Relaxed structures from a DFT study of an O vacancy near the interface of amorphous Al2O3 on bixbyite In2O3(001)

They can include metastable forms and reference structures, such as a clean host or a free molecule. Learned potentials proposed many of the starting structures, and made any amorphous part.

A reaction's end (Al44H2In48O137, charge +2), relaxed in r2SCAN:
231
Lattice="10.1571 0 0 0 10.1571 0 0 0 26.5713" pbc="T T T"
O 6.513 4.04 0.112
O 1.985 4.539 0.274
O 3.892 9.474 0.339
In 2.691 7.774 0.935
In 0.226 9.839 1.049
In 7.892 2.701 1.099
In 0.096 4.97 1.065
In 7.612 7.761 1.124
In 5.305 0.577 1.232
In 2.717 2.793 1.22
In 5.355 5.436 1.238
O 9.327 1.247 2.084
O 1.207 6.442 2.137
O 6.319 9.101 2.12
O 4.212 4.04 2.22
O 4.013 6.797 2.323
O 1.727 9.171 2.402
O 3.671 1.341 2.533
O 8.754 4.139 2.468
O 6.799 6.346 2.508
O 9.081 8.666 2.456
O 6.516 1.748 2.612
O 1.385 3.631 2.676
In 7.834 0.128 3.299
In 2.661 5.25 3.295
In 0.486 7.769 3.628
In 5.52 7.765 3.64
In 4.922 2.678 3.737
In 9.981 2.678 3.659
In 2.663 0.157 3.963
In 7.795 5.228 4.029
O 1.344 1.7 4.827
O 6.442 3.684 4.811
O 9.113 6.814 4.786
O 4.006 8.726 4.753
O 6.793 9.201 4.838
O 8.742 1.271 4.862
O 3.654 4.14 4.896
O 1.733 6.355 4.883
O 9.205 4.034 5.248
O 6.322 6.443 5.219
O 1.253 9.112 5.204
O 4.092 1.335 5.263
In 0.15 0.498 6.198
In 2.681 2.698 6.189
In 7.774 2.702 6.197
In 5.221 4.899 6.199
In 0.155 5.591 6.188
In 2.67 7.784 6.193
In 7.758 7.783 6.164
In 5.22 9.964 6.167
O 6.316 1.369 7.159
O 1.256 4.049 7.182
O 4.1 6.437 7.17
O 9.185 9.123 7.167
O 6.785 4.121 7.549
O 8.729 6.362 7.536
O 1.704 1.288 7.6
O 9.103 1.732 7.637
O 6.408 8.749 7.589
O 3.638 9.201 7.565
O 4.013 3.642 7.654
O 1.35 6.833 7.673
In 7.719 0.18 8.331
In 2.684 5.215 8.359
In 0.48 2.727 8.731
In 5.558 2.703 8.745
In 4.892 7.78 8.696
In 9.928 7.778 8.721
In 2.677 0.181 9.101
In 7.753 5.251 9.057
O 6.417 6.834 9.845
O 6.788 1.285 9.926
O 9.104 3.679 9.867
O 3.692 6.296 9.897
O 8.633 9.195 9.874
O 4.006 1.74 9.967
O 1.703 4.157 9.969
O 1.271 8.781 9.989
O 6.339 4.072 10.294
O 9.18 6.451 10.318
O 4.042 9.127 10.343
O 1.237 1.378 10.382
In 2.68 7.643 11.103
In 10.062 10.099 11.117
In 5.218 0.522 11.289
In 2.664 2.756 11.336
In 7.738 2.75 11.264
In 0.122 4.919 11.274
In 5.26 5.607 11.284
In 7.736 7.777 11.287
O 4.117 4.083 12.229
O 6.322 9.149 12.225
O 1.232 6.568 12.312
H 2.355 9.838 12.256
O 9.139 1.414 12.357
H 1.846 9.343 12.532
O 6.375 1.821 12.63
O 8.711 4.171 12.622
O 6.754 6.406 12.635
O 9.232 8.78 12.588
O 1.334 3.771 12.74
O 3.979 6.932 12.659
O 3.507 1.33 12.868
In 7.694 0.142 13.421
In 2.694 5.368 13.453
In 4.901 2.79 13.841
In 9.954 2.829 13.888
In 5.464 7.79 13.945
In 0.319 7.615 13.956
In 7.787 5.316 14.156
In 2.559 0.333 14.485
O 3.746 4.289 14.859
O 8.783 6.988 14.905
O 6.932 9.022 14.892
O 0.844 9.38 14.888
O 4.094 9.114 14.984
O 6.67 3.612 15.078
O 1.883 6.594 15.121
O 8.618 1.206 15.159
O 5.711 1.301 15.218
O 1.032 1.699 15.165
O 9.296 4.214 15.324
O 6.004 6.163 15.291
Al 7.182 2.035 15.781
Al 10.044 0.318 16.014
Al 7.954 8.137 15.965
Al 4.767 0.145 16.126
Al 6.058 4.765 16.315
O 3.299 1.181 16.352
O 1.57 3.945 16.474
Al 3.175 4.68 16.458
Al 1.85 2.142 16.802
Al 10.122 4.735 16.762
Al 1.722 7.047 16.824
O 9.196 9.074 16.842
O 4.705 3.962 17.162
O 0.096 6.446 17.248
O 7.501 4.859 17.412
O 7.099 7.608 17.379
O 0.586 1.082 17.538
O 7.274 2.046 17.538
O 2.953 6.015 17.611
O 5.595 9.867 17.577
O 1.504 8.459 17.888
O 9.744 3.884 18.343
Al 9.874 8.158 18.323
Al 7.63 6.314 18.419
O 2.455 2.809 18.473
Al 7.987 3.411 18.457
Al 4.2 3.137 18.643
Al 5.866 8.268 18.59
Al 6.517 0.787 18.722
O 4.143 7.963 18.926
Al 0.755 0.714 19.284
Al 2.605 8.709 19.283
O 5.004 1.735 19.383
Al 1.09 3.602 19.392
Al 3.403 6.207 19.447
O 6.212 6.559 19.375
O 8.926 6.974 19.449
O 6.827 9.386 19.606
O 9.76 9.526 19.573
O 2.458 0.25 19.719
O 6.896 3.88 19.721
O 4.294 4.537 19.685
O 7.731 1.446 19.997
O 0.33 2.191 20.193
O 1.879 4.911 20.23
O 2.101 7.331 20.24
Al 5.974 5.306 20.609
Al 8.255 9.824 20.659
Al 3.962 0.979 20.794
Al 6.532 2.549 20.943
O 4.313 6.288 21.193
Al 8.601 6.792 21.263
O 3.134 2.465 21.504
Al 3.743 4.216 21.46
Al 9.325 2.271 21.609
Al 1.678 6.181 21.623
O 5.577 1.215 21.741
O 7.347 5.672 21.716
O 5.488 3.943 21.811
O 7.924 8.374 21.797
O 3.755 9.506 21.763
O 9.203 0.53 21.999
O 10.079 6.121 22.002
O 7.807 2.948 22.102
Al 4.02 7.733 22.202
O 0.195 3.406 22.516
O 2.534 4.679 22.679
Al 1.869 2.862 22.833
O 2.418 7.365 22.833
O 1.511 0.982 22.936
Al 6.975 4.229 23.101
Al 2.951 0.003 23.201
Al 6.974 8.297 23.348
Al 0.03 0.072 23.398
Al 9.985 4.968 23.412
Al 5.759 1.182 23.491
O 5.249 7.748 23.484
O 0.134 8.569 23.943
O 6.933 10.023 23.978
O 4.129 0.929 24.115
O 6.198 2.732 24.162
O 8.461 4.669 24.172
O 6.152 5.4 24.156
O 7.979 7.371 24.432
Al 1.778 7.706 24.526
O 1.703 3.16 24.608
O 0.889 5.883 24.556
O 2.517 9.353 24.649
O 9.518 1.066 24.766
Al 4.862 6.365 24.885
Al 2.364 4.888 25.163
O 4.145 4.593 25.313
Al 7.513 5.793 25.266
Al 7.955 0.362 25.372
O 3.161 6.812 25.425
Al 9.475 7.774 25.391
Al 0.497 2.259 25.566
Al 5.3 3.272 25.576
Al 3.249 0.477 25.746
O 6.046 6.744 26.282
O 0.904 8.077 26.317
O 8.638 9.155 26.299
O 4.245 2.013 26.427
O 1.615 1.174 26.52
O 6.965 1.181 26.508
O 8.816 6.344 26.541
O 9.618 3.232 26.55

A reaction's end (Al44H2In48O137, charge +2), relaxed in HSE06:
231
Lattice="10.1571 0 0 0 10.1571 0 0 0 26.5713" pbc="T T T"
O 6.471 4.011 0.157
O 1.97 4.512 0.272
O 3.888 9.493 0.357
In 2.698 7.789 0.941
In 7.891 2.702 1.105
In 0.1 4.97 1.069
In 7.627 7.772 1.138
In 0.23 9.847 1.063
In 5.31 0.585 1.238
In 2.729 2.8 1.234
In 5.372 5.446 1.263
O 9.334 1.255 2.093
O 1.211 6.441 2.142
O 6.332 9.11 2.129
O 4.211 4.06 2.237
O 4.023 6.81 2.33
O 1.733 9.183 2.411
O 3.687 1.357 2.546
O 8.763 4.146 2.471
O 6.811 6.362 2.52
O 9.092 8.68 2.469
O 6.519 1.746 2.623
O 1.402 3.639 2.688
In 7.846 0.142 3.306
In 2.668 5.263 3.3
In 0.504 7.781 3.629
In 5.536 7.785 3.648
In 4.938 2.697 3.744
In 9.998 2.69 3.657
In 2.686 0.176 3.97
In 7.819 5.247 4.033
O 1.374 1.726 4.835
O 6.46 3.71 4.811
O 9.133 6.829 4.793
O 4.035 8.754 4.763
O 8.769 1.291 4.856
O 3.679 4.164 4.909
O 1.756 6.383 4.882
O 6.815 9.217 4.85
O 9.228 4.06 5.245
O 6.344 6.466 5.223
O 1.284 9.136 5.199
O 4.117 1.362 5.275
In 0.192 0.526 6.186
In 2.709 2.734 6.201
In 7.801 2.726 6.181
In 5.239 4.931 6.198
In 0.181 5.616 6.189
In 2.696 7.813 6.192
In 7.779 7.799 6.172
In 5.249 9.992 6.178
O 6.36 1.393 7.158
O 1.293 4.092 7.191
O 4.124 6.465 7.187
O 9.23 9.143 7.152
O 6.818 4.159 7.536
O 8.764 6.399 7.543
O 1.745 1.324 7.607
O 9.153 1.764 7.6
O 6.439 8.783 7.609
O 3.67 9.227 7.569
O 4.036 3.693 7.677
O 1.37 6.868 7.653
In 7.811 0.192 8.29
In 2.707 5.291 8.387
In 0.505 2.757 8.716
In 5.606 2.763 8.715
In 4.902 7.801 8.712
In 9.979 7.816 8.728
In 2.712 0.208 9.105
In 7.785 5.28 9.051
O 6.937 1.373 9.839
O 6.439 6.845 9.836
O 9.139 3.71 9.863
O 1.721 4.198 9.945
O 8.714 9.24 9.889
O 4.093 1.75 9.997
O 3.657 6.418 9.96
O 1.338 8.822 9.97
O 6.37 4.099 10.291
O 9.22 6.471 10.303
O 4.127 9.188 10.333
O 1.287 1.415 10.377
In 5.499 0.474 11.042
In 0.029 10.082 11.185
In 2.687 2.827 11.257
In 7.783 2.791 11.277
In 0.151 4.942 11.273
In 5.259 5.635 11.267
In 2.715 7.826 11.286
In 7.795 7.769 11.273
O 4.146 4.057 12.217
O 6.408 9.148 12.17
O 1.248 6.53 12.327
O 9.15 1.406 12.365
H 3.541 0.629 12.476
O 6.338 1.788 12.558
O 8.745 4.171 12.621
O 6.789 6.397 12.611
O 9.265 8.777 12.598
O 1.355 3.754 12.71
O 4.029 6.88 12.691
H 2.084 9.255 12.654
O 3.301 1.405 12.993
In 7.733 0.107 13.418
In 2.702 5.347 13.449
In 4.941 2.801 13.832
In 10.001 2.806 13.877
In 0.326 7.579 13.936
In 5.495 7.734 13.954
In 7.798 5.295 14.154
In 2.401 0.052 14.499
O 3.732 4.244 14.843
O 8.781 6.965 14.897
O 6.94 8.976 14.862
O 4.114 9.069 14.943
O 0.964 1.569 15.141
O 6.665 3.568 15.069
O 1.881 6.526 15.132
O 0.744 9.193 15.135
O 8.561 1.133 15.186
O 5.664 1.288 15.194
O 9.282 4.159 15.303
O 6.013 6.094 15.252
Al 7.145 1.986 15.787
Al 7.934 8.093 15.972
Al 4.721 0.119 16.093
Al 9.959 0.263 16.086
O 3.217 1.066 16.294
Al 6.038 4.721 16.305
O 1.538 3.866 16.424
Al 3.127 4.645 16.436
Al 10.099 4.68 16.745
Al 1.816 2.064 16.762
Al 1.658 7.006 16.824
O 9.078 9.055 16.942
O 4.67 3.937 17.148
O 0.045 6.387 17.232
O 7.018 7.543 17.346
O 7.471 4.824 17.41
O 7.235 2.023 17.541
O 0.55 1.05 17.558
O 2.89 5.963 17.61
O 5.558 9.853 17.554
O 1.449 8.398 17.924
O 9.72 3.838 18.327
O 2.431 2.773 18.441
Al 7.594 6.287 18.41
Al 9.828 8.147 18.361
Al 7.96 3.383 18.456
Al 4.168 3.116 18.635
Al 5.831 8.243 18.573
Al 6.476 0.762 18.718
O 4.108 7.924 18.904
Al 0.736 0.691 19.304
Al 2.577 8.673 19.287
O 4.969 1.713 19.38
Al 1.073 3.571 19.37
Al 3.359 6.168 19.441
O 6.192 6.543 19.384
O 8.886 6.955 19.446
O 6.8 9.362 19.585
O 9.741 9.51 19.609
O 2.435 0.215 19.725
O 6.882 3.862 19.725
O 4.273 4.512 19.679
O 7.693 1.42 20
O 0.311 2.176 20.198
O 1.855 4.89 20.204
O 2.096 7.306 20.264
Al 5.954 5.29 20.612
Al 8.223 9.816 20.659
Al 3.94 0.964 20.799
Al 6.513 2.538 20.947
O 4.288 6.258 21.194
Al 8.576 6.779 21.265
Al 3.726 4.2 21.45
O 3.114 2.449 21.503
Al 9.306 2.258 21.617
Al 1.668 6.154 21.63
O 5.553 1.209 21.746
O 7.328 5.657 21.719
O 5.469 3.931 21.81
O 7.895 8.364 21.796
O 3.74 9.492 21.774
O 9.181 0.521 22.008
O 10.063 6.111 21.998
O 7.788 2.936 22.105
Al 4 7.71 22.2
O 0.173 3.393 22.522
O 2.502 4.661 22.652
Al 1.847 2.852 22.827
O 2.409 7.342 22.848
O 1.501 0.971 22.943
Al 6.967 4.228 23.103
Al 2.944 10.153 23.212
Al 0.018 0.071 23.405
Al 9.984 4.962 23.412
Al 6.953 8.303 23.351
Al 5.742 1.188 23.497
O 5.236 7.732 23.478
O 0.135 8.572 23.957
O 6.915 10.027 23.988
O 4.116 0.929 24.124
O 6.186 2.732 24.172
O 8.455 4.687 24.169
O 6.151 5.395 24.172
O 7.972 7.4 24.439
Al 1.778 7.7 24.539
O 1.684 3.157 24.601
O 0.893 5.873 24.556
O 2.519 9.348 24.662
O 9.511 1.064 24.775
Al 4.852 6.353 24.896
Al 2.348 4.874 25.168
O 4.127 4.591 25.288
Al 7.516 5.827 25.252
Al 7.947 0.362 25.378
Al 9.473 7.795 25.403
O 3.159 6.815 25.454
Al 0.49 2.262 25.575
Al 5.286 3.279 25.581
Al 3.242 0.483 25.756
O 6.046 6.73 26.29
O 0.902 8.085 26.332
O 8.639 9.165 26.316
O 4.235 2.016 26.435
O 1.608 1.18 26.532
O 6.969 1.177 26.525
O 8.813 6.359 26.541
O 9.609 3.235 26.558

A reaction's end (Al44H2In48O137, charge +2), relaxed in HSE06:
231
Lattice="10.1571 0 0 0 10.1571 0 0 0 26.5713" pbc="T T T"
O 6.465 3.995 0.166
O 1.969 4.508 0.273
O 3.882 9.484 0.357
In 2.692 7.78 0.944
In 7.885 2.689 1.109
In 0.095 4.955 1.075
In 7.623 7.759 1.137
In 0.225 9.841 1.067
In 5.305 0.572 1.238
In 2.722 2.789 1.235
In 5.365 5.432 1.259
O 9.324 1.242 2.099
O 1.203 6.428 2.145
O 6.324 9.093 2.124
O 4.202 4.047 2.238
O 4.014 6.794 2.325
O 1.721 9.167 2.413
O 3.672 1.339 2.546
O 8.754 4.131 2.476
O 6.804 6.346 2.518
O 9.083 8.667 2.47
O 6.508 1.73 2.623
O 1.387 3.623 2.687
In 7.832 0.126 3.308
In 2.657 5.244 3.302
In 0.487 7.761 3.632
In 5.524 7.765 3.644
In 4.921 2.676 3.743
In 9.984 2.672 3.666
In 2.667 0.153 3.972
In 7.799 5.223 4.036
O 1.347 1.692 4.837
O 6.444 3.681 4.815
O 9.117 6.805 4.793
O 4.013 8.724 4.758
O 6.795 9.195 4.842
O 8.748 1.27 4.866
O 3.658 4.134 4.906
O 1.734 6.353 4.886
O 6.327 6.439 5.22
O 1.26 9.108 5.206
O 4.095 1.331 5.268
O 9.205 4.033 5.251
In 0.155 0.493 6.2
In 2.686 2.692 6.195
In 7.778 2.699 6.197
In 5.224 4.896 6.199
In 0.159 5.586 6.191
In 2.673 7.78 6.195
In 7.762 7.779 6.165
In 5.223 9.962 6.169
O 6.324 1.365 7.16
O 1.263 4.046 7.186
O 4.101 6.431 7.172
O 9.187 9.12 7.166
O 6.787 4.118 7.549
O 8.735 6.362 7.539
O 1.708 1.286 7.606
O 9.11 1.727 7.633
O 6.41 8.75 7.587
O 3.643 9.194 7.568
O 4.019 3.642 7.657
O 1.351 6.827 7.67
In 7.725 0.178 8.326
In 2.688 5.211 8.359
In 0.484 2.723 8.731
In 5.565 2.704 8.742
In 4.897 7.775 8.691
In 9.934 7.775 8.718
In 2.682 0.178 9.103
In 7.758 5.248 9.054
O 6.419 6.829 9.84
O 6.795 1.292 9.915
O 9.109 3.679 9.865
O 3.696 6.299 9.894
O 8.645 9.195 9.866
O 4.012 1.734 9.97
O 1.704 4.15 9.966
O 1.28 8.778 9.99
O 6.346 4.072 10.29
O 9.184 6.448 10.312
O 4.046 9.127 10.338
O 1.241 1.372 10.381
In 2.692 7.642 11.1
In 10.064 10.097 11.111
In 5.235 0.52 11.271
In 2.668 2.756 11.334
In 7.74 2.752 11.262
In 0.126 4.919 11.268
In 5.264 5.604 11.279
In 7.741 7.775 11.278
O 4.118 4.085 12.226
O 6.339 9.156 12.207
H 2.361 9.853 12.241
O 9.135 1.412 12.349
O 1.245 6.572 12.311
H 1.858 9.356 12.525
O 6.371 1.817 12.617
O 8.717 4.17 12.616
O 6.757 6.405 12.621
O 9.24 8.781 12.571
O 1.335 3.778 12.731
O 3.986 6.928 12.655
O 3.497 1.345 12.876
In 7.7 0.14 13.411
In 2.699 5.37 13.452
In 4.9 2.785 13.833
In 9.961 2.831 13.877
In 0.325 7.619 13.948
In 5.473 7.787 13.936
In 7.791 5.314 14.146
In 2.566 0.334 14.482
O 3.752 4.296 14.855
O 8.791 6.982 14.881
O 6.945 9.008 14.869
O 0.853 9.385 14.861
O 4.111 9.126 14.964
O 6.669 3.609 15.07
O 1.874 6.59 15.12
O 8.613 1.197 15.152
O 5.712 1.307 15.216
O 1.026 1.695 15.154
O 9.292 4.201 15.313
O 6.026 6.16 15.278
Al 7.185 2.035 15.779
Al 7.96 8.123 15.95
Al 10.049 0.313 15.997
Al 4.771 0.147 16.118
O 3.296 1.177 16.334
Al 6.054 4.762 16.302
O 1.566 3.936 16.464
Al 3.171 4.669 16.456
Al 1.847 2.133 16.792
Al 10.115 4.721 16.75
Al 1.708 7.022 16.827
O 9.207 9.06 16.819
O 4.703 3.962 17.159
O 0.081 6.428 17.239
O 7.492 4.86 17.41
O 7.104 7.611 17.374
O 0.595 1.067 17.525
O 7.274 2.045 17.538
O 2.945 6.002 17.608
O 5.591 9.87 17.575
O 1.496 8.433 17.893
O 9.738 3.873 18.331
Al 9.865 8.159 18.314
Al 7.979 3.415 18.45
Al 7.63 6.316 18.413
O 2.455 2.805 18.46
Al 4.198 3.136 18.641
Al 5.866 8.268 18.585
Al 6.51 0.789 18.725
O 4.143 7.954 18.916
Al 0.756 0.708 19.274
Al 2.605 8.697 19.279
O 4.998 1.735 19.385
Al 1.088 3.597 19.379
Al 3.398 6.199 19.447
O 6.215 6.56 19.371
O 8.924 6.976 19.443
O 6.825 9.388 19.599
O 9.753 9.528 19.559
O 2.454 0.237 19.716
O 6.898 3.876 19.722
O 4.295 4.534 19.683
O 7.724 1.441 20.006
O 0.326 2.187 20.178
O 1.876 4.912 20.207
O 2.115 7.327 20.249
Al 5.976 5.306 20.607
Al 8.255 9.823 20.652
Al 3.957 0.979 20.799
Al 6.527 2.551 20.947
O 4.312 6.282 21.19
Al 8.602 6.791 21.258
O 3.129 2.463 21.502
Al 3.743 4.212 21.452
Al 9.316 2.265 21.596
Al 1.685 6.171 21.621
O 5.567 1.222 21.746
O 7.349 5.672 21.711
O 5.487 3.947 21.809
O 7.922 8.374 21.792
O 3.752 9.507 21.77
O 9.212 0.526 21.993
O 10.084 6.122 21.994
O 7.802 2.943 22.107
Al 4.017 7.728 22.201
O 0.186 3.403 22.499
O 2.52 4.673 22.653
Al 1.857 2.863 22.823
O 2.423 7.356 22.838
O 1.515 0.983 22.945
Al 6.979 4.231 23.104
Al 2.956 0.006 23.21
Al 6.97 8.309 23.343
Al 0.032 0.079 23.403
Al 9.999 4.968 23.403
Al 5.755 1.192 23.496
O 5.253 7.742 23.477
O 0.145 8.579 23.955
O 6.93 10.031 23.98
O 4.129 0.931 24.125
O 6.194 2.737 24.173
O 8.47 4.693 24.163
O 6.163 5.401 24.167
O 7.984 7.405 24.436
Al 1.787 7.703 24.532
O 1.677 3.17 24.596
O 0.901 5.883 24.552
O 2.528 9.35 24.654
O 9.514 1.067 24.769
Al 4.862 6.351 24.896
Al 2.355 4.882 25.172
Al 7.528 5.834 25.244
O 4.135 4.589 25.293
Al 7.955 0.36 25.377
O 3.166 6.811 25.445
Al 9.484 7.795 25.402
Al 0.491 2.265 25.572
Al 5.287 3.268 25.585
Al 3.243 0.478 25.756
O 6.054 6.723 26.29
O 0.911 8.085 26.329
O 8.647 9.164 26.317
O 4.233 2.008 26.437
O 1.607 1.179 26.527
O 6.966 1.167 26.521
O 8.819 6.358 26.538
O 9.605 3.226 26.562
